Relaxed crystal structures

RbAg4In8 (I4/mmm), relaxed in r2SCAN:
{"group": "I4/mmm", "cell": {"a": 10.209, "c": 5.883}, "sites": [["Rb", "2a", 0, 0, 0], ["Ag", "8f", 0.25, 0.25, 0.25], ["In", "8i", 0.3481, 0, 0], ["In", "8j", 0.2777, 0.5, 0]]}

SrMg8Ag4 (I4/mmm), relaxed in r2SCAN:
{"group": "I4/mmm", "cell": {"a": 9.924, "c": 5.686}, "sites": [["Sr", "2a", 0, 0, 0], ["Mg", "8i", 0.3474, 0, 0], ["Mg", "8j", 0.2791, 0.5, 0], ["Ag", "8f", 0.25, 0.25, 0.25]]}

RbNa8Ag4 (I4/mmm), relaxed in r2SCAN:
{"group": "I4/mmm", "cell": {"a": 11.018, "c": 5.963}, "sites": [["Rb", "2a", 0, 0, 0], ["Na", "8i", 0.34, 0, 0], ["Na", "8j", 0.2726, 0.5, 0], ["Ag", "8f", 0.25, 0.25, 0.25]]}

RbAg4Cd8 (I4/mmm), relaxed in r2SCAN:
{"group": "I4/mmm", "cell": {"a": 10.03, "c": 5.692}, "sites": [["Rb", "2a", 0, 0, 0], ["Ag", "8f", 0.25, 0.25, 0.25], ["Cd", "8i", 0.3499, 0, 0], ["Cd", "8j", 0.275, 0.5, 0]]}

Ag4Cd8Pb (I4/mmm), relaxed in r2SCAN:
{"group": "I4/mmm", "cell": {"a": 9.802, "c": 5.683}, "sites": [["Pb", "2a", 0, 0, 0], ["Ag", "8f", 0.25, 0.25, 0.25], ["Cd", "8i", 0.346, 0, 0], ["Cd", "8j", 0.2841, 0.5, 0]]}

SrAg4In8 (I4/mmm), relaxed in r2SCAN:
{"group": "I4/mmm", "cell": {"a": 10.077, "c": 5.898}, "sites": [["Sr", "2a", 0, 0, 0], ["Ag", "8f", 0.25, 0.25, 0.25], ["In", "8i", 0.3473, 0, 0], ["In", "8j", 0.2826, 0.5, 0]]}

Mg8Ag4Cd (I4/mmm), relaxed in r2SCAN:
{"group": "I4/mmm", "cell": {"a": 9.729, "c": 5.573}, "sites": [["Cd", "2a", 0, 0, 0], ["Ag", "8f", 0.25, 0.25, 0.25], ["Mg", "8i", 0.3385, 0, 0], ["Mg", "8j", 0.2849, 0.5, 0]]}

SrAg4Ga8 (I4/mmm), relaxed in r2SCAN:
{"group": "I4/mmm", "cell": {"a": 9.241, "c": 5.671}, "sites": [["Sr", "2a", 0, 0, 0], ["Ag", "8f", 0.25, 0.25, 0.25], ["Ga", "8i", 0.3567, 0, 0], ["Ga", "8j", 0.2827, 0.5, 0]]}
